Relaxed structures from a DFT study of the (31-43) twin boundary in hcp Hf

They can include metastable forms and reference structures, such as a clean host or a free molecule. Learned potentials proposed many of the starting structures, and made any amorphous part.

One form of the boundary (Hf72), relaxed in r2SCAN:
72
Lattice="5.9747 0 0 1.6941 10.7084 0 0 0 25.5143" pbc="T T T"
Hf 7.223 8.374 0.533
Hf 3.407 10.627 0.678
Hf 4.739 0.67 1.117
Hf 0.84 3.011 1.214
Hf 3.801 3.69 1.987
Hf 5.955 5.919 1.969
Hf 2.943 6.663 2.437
Hf 5.082 8.945 2.775
Hf 2.694 1.189 3.332
Hf 2.111 9.687 3.389
Hf 5.699 1.922 3.812
Hf 1.38 4.311 4.406
Hf 4.401 5.304 4.528
Hf 6.83 7.175 4.709
Hf 4.05 8.303 5.743
Hf 3.557 2.822 5.769
Hf 6.187 10.606 5.809
Hf 1.511 0.595 5.972
Hf 5.345 5.949 7.159
Hf 2.352 5.252 7.322
Hf 6.191 2.949 7.388
Hf 1.417 8.177 7.362
Hf 2.996 1.821 8.422
Hf 2.261 10.659 8.603
Hf 5.215 9.665 8.725
Hf 3.559 7.276 9.319
Hf 4.252 4.333 9.742
Hf 6.528 6.543 9.799
Hf 1.247 3.59 10.355
Hf 5.084 1.309 10.694
Hf 1.661 9.044 11.143
Hf 2.121 0.565 11.162
Hf 4.674 8.365 11.917
Hf 2.599 6.025 12.014
Hf 5.548 5.273 12.453
Hf 3.388 3.02 12.598
Hf 0.446 2.334 13.29
Hf 4.261 0.082 13.435
Hf 2.93 10.038 13.874
Hf 6.829 7.698 13.971
Hf 1.713 4.789 14.726
Hf 3.867 7.019 14.745
Hf 4.725 4.045 15.194
Hf 2.587 1.764 15.533
Hf 5.558 1.021 16.146
Hf 4.975 9.52 16.089
Hf 1.97 8.787 16.569
Hf 6.289 6.397 17.163
Hf 3.268 5.404 17.285
Hf 0.838 3.533 17.466
Hf 3.618 2.405 18.5
Hf 4.111 7.886 18.526
Hf 1.482 0.102 18.566
Hf 6.158 10.114 18.729
Hf 2.323 4.759 19.916
Hf 6.252 2.532 20.119
Hf 5.317 5.456 20.079
Hf 1.478 7.76 20.145
Hf 4.673 8.888 21.179
Hf 5.408 0.05 21.36
Hf 2.454 1.043 21.482
Hf 4.11 3.433 22.076
Hf 3.417 6.375 22.499
Hf 1.141 4.166 22.556
Hf 6.422 7.118 23.113
Hf 2.585 9.399 23.451
Hf 6.008 1.664 23.901
Hf 5.548 10.144 23.919
Hf 2.995 2.344 24.674
Hf 5.07 4.684 24.771
Hf 2.121 5.436 25.21
Hf 4.281 7.688 25.355

One form of the boundary (Hf72), relaxed in r2SCAN:
72
Lattice="5.9747 0 0 1.6941 10.7084 0 0 0 25.4657" pbc="T T T"
Hf 2.368 9.373 0.05
Hf 5.352 10.088 0.572
Hf 5.866 1.617 0.653
Hf 2.857 2.288 1.39
Hf 4.928 4.649 1.5
Hf 4.092 7.649 1.91
Hf 1.96 5.388 1.955
Hf 6.981 8.291 2.691
Hf 3.292 10.421 2.99
Hf 4.595 0.671 3.265
Hf 0.695 2.99 3.406
Hf 5.913 5.802 4.203
Hf 2.918 6.966 4.44
Hf 3.61 3.88 4.463
Hf 5.173 9.199 5.219
Hf 2.502 1.359 5.299
Hf 5.535 1.574 5.897
Hf 2.215 9.459 6.027
Hf 1.097 3.984 6.8
Hf 6.398 6.977 6.816
Hf 3.377 6.126 7.067
Hf 4.002 3.314 7.711
Hf 1.776 0.931 8.003
Hf 4.822 0.114 8.403
Hf 4.367 8.622 8.413
Hf 5.315 5.714 9.336
Hf 1.459 8.012 9.314
Hf 2.287 4.957 9.728
Hf 6.131 2.641 9.841
Hf 3.173 1.971 10.566
Hf 2.672 10.433 10.673
Hf 5.642 9.661 11.159
Hf 3.595 7.346 11.415
Hf 4.397 4.398 11.996
Hf 6.588 6.64 12.013
Hf 1.413 3.675 12.54
Hf 5.301 1.336 12.783
Hf 2.317 0.62 13.305
Hf 1.803 9.092 13.386
Hf 4.812 8.42 14.123
Hf 2.741 6.06 14.233
Hf 3.577 3.06 14.643
Hf 5.708 5.321 14.688
Hf 0.687 2.417 15.424
Hf 4.377 0.287 15.722
Hf 3.073 10.037 15.998
Hf 6.974 7.718 16.139
Hf 1.755 4.907 16.936
Hf 4.751 3.743 17.172
Hf 4.059 6.828 17.196
Hf 2.496 1.509 17.952
Hf 5.167 9.35 18.032
Hf 2.134 9.135 18.63
Hf 5.454 1.249 18.759
Hf 1.271 3.732 19.548
Hf 6.571 6.724 19.533
Hf 4.291 4.583 19.8
Hf 3.667 7.394 20.444
Hf 5.893 9.777 20.735
Hf 3.302 2.086 21.146
Hf 2.847 10.594 21.136
Hf 6.21 2.696 22.047
Hf 2.353 4.994 22.069
Hf 5.382 5.751 22.461
Hf 1.538 8.068 22.574
Hf 4.495 8.737 23.299
Hf 4.996 0.275 23.406
Hf 2.027 1.047 23.892
Hf 4.073 3.362 24.148
Hf 1.081 4.068 24.746
Hf 3.272 6.31 24.729
Hf 6.256 7.034 25.273

One form of the boundary (Hf72), relaxed in r2SCAN:
72
Lattice="5.9747 0 0 1.6941 10.7084 0 0 0 25.4657" pbc="T T T"
Hf 2.316 0.62 0.443
Hf 1.802 9.092 0.362
Hf 5.3 1.336 0.966
Hf 1.412 3.675 1.209
Hf 6.587 6.64 1.735
Hf 4.397 4.398 1.752
Hf 3.595 7.346 2.333
Hf 5.642 9.661 2.59
Hf 2.672 10.433 3.075
Hf 3.173 1.971 3.182
Hf 6.131 2.641 3.907
Hf 2.287 4.958 4.02
Hf 5.315 5.714 4.412
Hf 1.459 8.012 4.434
Hf 4.822 0.114 5.345
Hf 4.366 8.622 5.335
Hf 1.776 0.931 5.746
Hf 4.002 3.314 6.037
Hf 3.377 6.125 6.682
Hf 1.098 3.984 6.948
Hf 6.398 6.976 6.933
Hf 2.215 9.459 7.722
Hf 5.535 1.574 7.852
Hf 2.502 1.359 8.449
Hf 5.173 9.199 8.53
Hf 3.61 3.88 9.285
Hf 2.918 6.966 9.309
Hf 5.914 5.802 9.545
Hf 0.695 2.99 10.343
Hf 4.596 0.671 10.484
Hf 3.292 10.421 10.759
Hf 6.982 8.291 11.057
Hf 1.961 5.388 11.793
Hf 4.093 7.649 11.839
Hf 4.928 4.649 12.248
Hf 2.857 2.288 12.358
Hf 5.866 1.617 13.095
Hf 5.352 10.088 13.176
Hf 2.369 9.373 13.698
Hf 6.256 7.034 13.941
Hf 1.081 4.068 14.468
Hf 3.272 6.31 14.485
Hf 4.074 3.362 15.066
Hf 2.027 1.047 15.323
Hf 4.997 0.275 15.808
Hf 4.496 8.737 15.915
Hf 1.538 8.068 16.64
Hf 5.382 5.751 16.753
Hf 2.354 4.994 17.145
Hf 6.21 2.696 17.167
Hf 3.303 2.086 18.068
Hf 2.847 10.594 18.078
Hf 5.893 9.777 18.479
Hf 3.667 7.394 18.77
Hf 4.291 4.583 19.415
Hf 1.271 3.732 19.666
Hf 6.571 6.724 19.681
Hf 5.454 1.249 20.455
Hf 2.134 9.135 20.585
Hf 5.167 9.35 21.182
Hf 2.496 1.51 21.263
Hf 4.75 3.743 22.042
Hf 4.059 6.828 22.018
Hf 1.755 4.907 22.278
Hf 6.974 7.718 23.076
Hf 3.073 10.038 23.216
Hf 4.377 0.287 23.492
Hf 0.687 2.417 23.79
Hf 5.708 5.321 24.526
Hf 3.576 3.06 24.572
Hf 2.741 6.06 24.981
Hf 4.811 8.42 25.091

One form of the boundary (Hf150), relaxed in r2SCAN:
150
Lattice="11.9495 0 0 -4.2807 10.7084 0 0 0 26.6597" pbc="T T T"
Hf 0.18 4.871 0.051
Hf 6.167 4.887 0.089
Hf 2.364 7.096 0.169
Hf 8.312 7.11 0.2
Hf -0.618 7.84 0.697
Hf 5.349 7.797 0.782
Hf 1.48 10.143 0.864
Hf 7.444 10.172 0.908
Hf 2.785 0.171 1.496
Hf 8.689 0.179 1.527
Hf 10.866 2.438 1.482
Hf 4.938 2.477 1.551
Hf 1.939 3.087 2.01
Hf 7.896 3.205 2.222
Hf -2.018 5.469 2.416
Hf 4.035 5.267 2.616
Hf 1.009 6.201 2.746
Hf -2.714 8.391 2.839
Hf 6.986 6.105 2.92
Hf 3.296 8.31 2.881
Hf 0.348 9.091 3.531
Hf 6.269 9.088 3.62
Hf 0.598 0.815 3.74
Hf 6.528 0.963 3.806
Hf 9.541 1.53 4.01
Hf 3.548 1.661 4.014
Hf -0.185 3.751 4.019
Hf 5.623 3.729 5.391
Hf 2.587 4.345 5.391
Hf 8.766 4.368 5.391
Hf -0.949 6.698 5.391
Hf 4.957 6.8 5.391
Hf 1.952 7.372 5.391
Hf 8.034 7.444 5.391
Hf -1.96 9.719 5.391
Hf 3.813 9.737 5.391
Hf 9.541 1.53 6.772
Hf 3.548 1.661 6.768
Hf -0.185 3.751 6.762
Hf 0.598 0.815 7.041
Hf 6.528 0.963 6.975
Hf 6.269 9.088 7.162
Hf 0.348 9.091 7.25
Hf 6.986 6.105 7.861
Hf 3.296 8.31 7.901
Hf -2.714 8.391 7.943
Hf 1.009 6.201 8.035
Hf 4.035 5.267 8.166
Hf -2.018 5.469 8.365
Hf 7.896 3.205 8.56
Hf 1.939 3.087 8.771
Hf 4.938 2.477 9.231
Hf 2.785 0.171 9.285
Hf 8.689 0.179 9.254
Hf 10.866 2.438 9.3
Hf 1.48 10.143 9.917
Hf 7.444 10.172 9.873
Hf 5.349 7.797 9.999
Hf -0.618 7.84 10.084
Hf 2.364 7.096 10.612
Hf 8.312 7.11 10.581
Hf 0.18 4.871 10.731
Hf 6.167 4.887 10.693
Hf 3.2 4.166 11.283
Hf 9.156 4.166 11.266
Hf 7.029 1.859 11.397
Hf 1.052 1.86 11.484
Hf 10.018 1.133 12.016
Hf 4.04 1.155 12.013
Hf -2.349 9.576 12.096
Hf 3.628 9.553 12.098
Hf 6.617 8.849 12.628
Hf 0.64 8.85 12.715
Hf -1.487 6.542 12.845
Hf 4.469 6.543 12.828
Hf 1.502 5.821 13.419
Hf 7.489 5.837 13.38
Hf -0.643 3.598 13.53
Hf 5.305 3.613 13.499
Hf 8.287 2.868 14.027
Hf 2.32 2.912 14.112
Hf 0.225 0.537 14.238
Hf 6.189 0.566 14.194
Hf -3.197 8.271 14.812
Hf 4.884 10.537 14.826
Hf 2.731 8.231 14.881
Hf -1.02 10.529 14.857
Hf 5.73 7.621 15.34
Hf -0.227 7.504 15.552
Hf 9.687 5.239 15.746
Hf 3.634 5.441 15.946
Hf 6.66 4.508 16.076
Hf 10.383 2.317 16.169
Hf 4.373 2.399 16.211
Hf 0.682 4.603 16.25
Hf 1.4 1.62 16.949
Hf 7.321 1.617 16.861
Hf 1.141 9.746 17.136
Hf 7.071 9.894 17.07
Hf 7.854 6.957 17.349
Hf 4.121 9.048 17.344
Hf -1.872 9.179 17.34
Hf 3.856 0.972 18.721
Hf 9.629 0.989 18.721
Hf -0.365 3.265 18.721
Hf 5.716 3.336 18.721
Hf 2.712 3.908 18.721
Hf 8.618 4.011 18.721
Hf -1.097 6.341 18.721
Hf 5.082 6.364 18.721
Hf 2.046 6.98 18.721
Hf 7.854 6.957 20.092
Hf 4.121 9.048 20.097
Hf -1.872 9.179 20.102
Hf 1.141 9.746 20.305
Hf 7.071 9.894 20.371
Hf 1.4 1.62 20.492
Hf 7.321 1.617 20.58
Hf 4.373 2.399 21.23
Hf 0.682 4.603 21.191
Hf 10.383 2.317 21.273
Hf 6.66 4.508 21.365
Hf 3.634 5.441 21.495
Hf 9.687 5.239 21.695
Hf -0.227 7.504 21.889
Hf 5.73 7.621 22.101
Hf 2.731 8.231 22.561
Hf -3.197 8.271 22.629
Hf -1.02 10.529 22.584
Hf 4.884 10.537 22.615
Hf 0.225 0.537 23.203
Hf 6.189 0.566 23.247
Hf 2.32 2.912 23.329
Hf 8.287 2.868 23.414
Hf -0.643 3.598 23.911
Hf 5.305 3.613 23.942
Hf 1.502 5.821 24.023
Hf 7.489 5.837 24.061
Hf -1.487 6.542 24.596
Hf 4.469 6.543 24.613
Hf 0.64 8.85 24.727
Hf 6.617 8.849 24.813
Hf -2.349 9.576 25.345
Hf 3.628 9.553 25.343
Hf 10.018 1.133 25.426
Hf 4.04 1.155 25.428
Hf 1.052 1.86 25.958
Hf 7.029 1.859 26.044
Hf 3.2 4.166 26.158
Hf 9.156 4.166 26.175

One form of the boundary (Hf76), relaxed in r2SCAN:
76
Lattice="5.9747 0 0 1.6941 10.7084 0 0 0 26.9162" pbc="T T T"
Hf 1.244 6.228 0.237
Hf 3.404 8.519 0.329
Hf 6.403 9.246 0.841
Hf 0.854 0.796 0.991
Hf 3.834 1.53 1.575
Hf 5.976 3.825 1.714
Hf 2.98 4.558 2.298
Hf 5.101 6.817 2.448
Hf 2.125 7.544 2.961
Hf 4.284 9.834 3.052
Hf 1.676 2.091 3.753
Hf 7.228 10.537 3.752
Hf 4.643 2.821 4.295
Hf 0.819 5.094 4.559
Hf 3.812 5.843 5.189
Hf 6.097 8.05 5.165
Hf 3.126 8.791 5.655
Hf 3.136 0.463 6.128
Hf 6.139 1.406 6.325
Hf 2.568 3.315 6.522
Hf 5.75 4.443 7.53
Hf 1.914 6.765 7.629
Hf 6.939 9.677 7.602
Hf 4.9 7.448 7.789
Hf 1.066 2.094 8.959
Hf 4.054 1.411 9.118
Hf 3.105 4.322 9.145
Hf 3.61 9.797 9.217
Hf 6.402 8.669 10.225
Hf 3.998 6.76 10.422
Hf 0.996 5.817 10.619
Hf 5.266 3.436 11.092
Hf 5.953 0.489 11.558
Hf 2.262 2.696 11.582
Hf 4.653 10.449 12.188
Hf 2.503 8.175 12.452
Hf 3.393 5.183 12.995
Hf 5.511 7.446 12.994
Hf 6.425 4.48 13.696
Hf 4.265 2.19 13.787
Hf 1.266 1.463 14.299
Hf 6.815 9.912 14.45
Hf 3.835 9.179 15.033
Hf 1.693 6.884 15.172
Hf 4.689 6.15 15.756
Hf 2.568 3.892 15.906
Hf 5.544 3.165 16.419
Hf 3.384 0.874 16.51
Hf 0.441 0.172 17.21
Hf 5.993 8.617 17.211
Hf 3.026 7.888 17.753
Hf 6.85 5.614 18.017
Hf 1.572 2.659 18.623
Hf 3.857 4.865 18.647
Hf 4.543 1.918 19.113
Hf 4.533 10.246 19.586
Hf 1.53 9.303 19.783
Hf 5.101 7.393 19.98
Hf 1.919 6.265 20.988
Hf 0.73 1.032 21.06
Hf 5.755 3.943 21.087
Hf 2.769 3.26 21.247
Hf 6.603 8.615 22.417
Hf 4.564 6.386 22.603
Hf 3.615 9.297 22.577
Hf 4.059 0.911 22.675
Hf 1.267 2.039 23.683
Hf 3.67 3.948 23.88
Hf 6.673 4.892 24.077
Hf 2.403 7.272 24.55
Hf 5.406 8.013 25.04
Hf 1.716 10.22 25.017
Hf 3.015 0.26 25.647
Hf 5.166 2.533 25.911
Hf 2.158 3.263 26.453
Hf 4.275 5.526 26.453

The cleaved cell (Hf72, net moment 1.3 μB), relaxed in r2SCAN:
72
Lattice="5.9747 0 0 1.6941 10.7084 0 0 0 38.5143" pbc="T T F"
Hf 6.079 7.001 6.959
Hf 0.86 3.978 7.418
Hf 3.034 6.054 7.373
Hf 3.795 3.203 8.052
Hf 1.747 0.91 8.159
Hf 4.641 0.157 8.654
Hf 4.339 8.539 8.771
Hf 1.325 7.994 9.409
Hf 5.201 5.626 9.456
Hf 2.195 4.919 10.023
Hf 6.071 2.629 10.094
Hf 3.071 1.906 10.725
Hf 2.584 10.408 10.832
Hf 5.56 9.62 11.409
Hf 3.443 7.344 11.574
Hf 4.293 4.336 12.248
Hf 6.434 6.616 12.161
Hf 1.305 3.617 12.821
Hf 5.162 1.324 12.981
Hf 2.183 0.608 13.523
Hf 1.72 9.054 13.622
Hf 4.713 8.344 14.25
Hf 2.612 6.047 14.368
Hf 5.584 5.293 14.906
Hf 3.437 3.016 15.023
Hf 0.474 2.312 15.667
Hf 4.303 0.064 15.799
Hf 2.989 10.046 16.287
Hf 6.855 7.718 16.382
Hf 1.771 4.771 17.103
Hf 3.898 7.025 17.114
Hf 4.776 4.039 17.617
Hf 2.637 1.766 17.922
Hf 5.611 1.015 18.533
Hf 5.021 9.519 18.48
Hf 2.014 8.78 18.988
Hf 6.305 6.389 19.488
Hf 3.292 5.431 19.666
Hf 0.875 3.543 19.861
Hf 3.659 2.422 20.904
Hf 4.191 7.881 20.924
Hf 1.525 0.078 20.975
Hf 6.208 10.135 21.104
Hf 2.367 4.793 22.301
Hf 6.337 2.535 22.479
Hf 5.373 5.461 22.488
Hf 1.535 7.802 22.521
Hf 4.691 8.891 23.549
Hf 5.403 0.094 23.748
Hf 2.428 1.02 23.991
Hf 4.148 3.415 24.4
Hf 3.439 6.363 24.889
Hf 1.183 4.131 24.952
Hf 6.441 7.089 25.461
Hf 2.606 9.369 25.794
Hf 6.011 1.652 26.304
Hf 5.588 10.098 26.312
Hf 2.998 2.351 27.005
Hf 5.095 4.68 27.134
Hf 2.138 5.463 27.633
Hf 4.336 7.645 27.774
Hf 1.344 8.353 28.448
Hf 3.438 10.65 28.517
Hf 4.766 0.662 29.061
Hf 0.872 3.044 29.092
Hf 3.889 3.581 29.766
Hf 5.903 5.89 29.881
Hf 3.009 6.646 30.341
Hf 5.05 8.946 30.468
Hf 2.594 1.093 31.146
Hf 2.107 9.722 31.12
Hf 5.646 2.04 31.555

The cleaved cell (Hf72, net moment 2.2 μB), relaxed in r2SCAN:
72
Lattice="5.9747 0 0 1.6941 10.7084 0 0 0 38.5143" pbc="T T F"
Hf 1.432 7.783 7.084
Hf 5.105 5.759 7.178
Hf 2.043 4.963 7.706
Hf 5.959 2.706 7.794
Hf 2.914 1.963 8.342
Hf 2.449 10.36 8.469
Hf 5.521 9.666 8.906
Hf 3.48 7.341 9.144
Hf 6.457 6.682 9.699
Hf 4.331 4.371 9.762
Hf 1.315 3.638 10.366
Hf 5.141 1.38 10.453
Hf 2.176 0.62 11.004
Hf 1.664 9.145 11.167
Hf 4.677 8.389 11.776
Hf 2.591 6.094 11.927
Hf 5.545 5.322 12.443
Hf 3.393 3.035 12.582
Hf 0.43 2.334 13.19
Hf 4.273 0.086 13.348
Hf 2.97 10.082 13.825
Hf 6.835 7.761 13.91
Hf 1.741 4.811 14.646
Hf 3.874 7.066 14.662
Hf 4.748 4.072 15.155
Hf 2.602 1.813 15.453
Hf 4.995 9.566 16.036
Hf 5.575 1.056 16.07
Hf 1.987 8.822 16.511
Hf 6.299 6.438 17.089
Hf 3.279 5.462 17.213
Hf 0.86 3.578 17.408
Hf 3.641 2.445 18.418
Hf 1.505 0.141 18.5
Hf 4.132 7.928 18.468
Hf 6.185 10.153 18.667
Hf 2.35 4.799 19.848
Hf 6.273 2.574 20.047
Hf 5.339 5.495 20.014
Hf 1.5 7.8 20.096
Hf 4.694 8.933 21.106
Hf 5.419 0.108 21.301
Hf 2.465 1.084 21.425
Hf 4.128 3.468 22.003
Hf 3.435 6.41 22.444
Hf 1.161 4.212 22.478
Hf 6.436 7.167 23.061
Hf 2.607 9.426 23.36
Hf 6.015 1.712 23.852
Hf 5.576 10.166 23.869
Hf 3 2.406 24.604
Hf 5.11 4.728 24.689
Hf 2.132 5.44 25.167
Hf 4.265 7.689 25.324
Hf 7.228 8.389 25.933
Hf 3.404 10.676 26.071
Hf 4.732 0.74 26.587
Hf 0.843 3.034 26.738
Hf 3.804 3.791 27.347
Hf 6.01 5.974 27.511
Hf 3.001 6.734 28.061
Hf 5.149 8.993 28.149
Hf 2.623 1.328 28.815
Hf 2.191 9.726 28.752
Hf 5.621 1.986 29.37
Hf 1.686 4.312 29.608
Hf 4.589 5.006 30.045
Hf 6.749 7.317 30.173
Hf 3.819 8.061 30.72
Hf 5.877 10.317 30.808
Hf 1.271 0.405 31.337
Hf 3.572 2.429 31.43
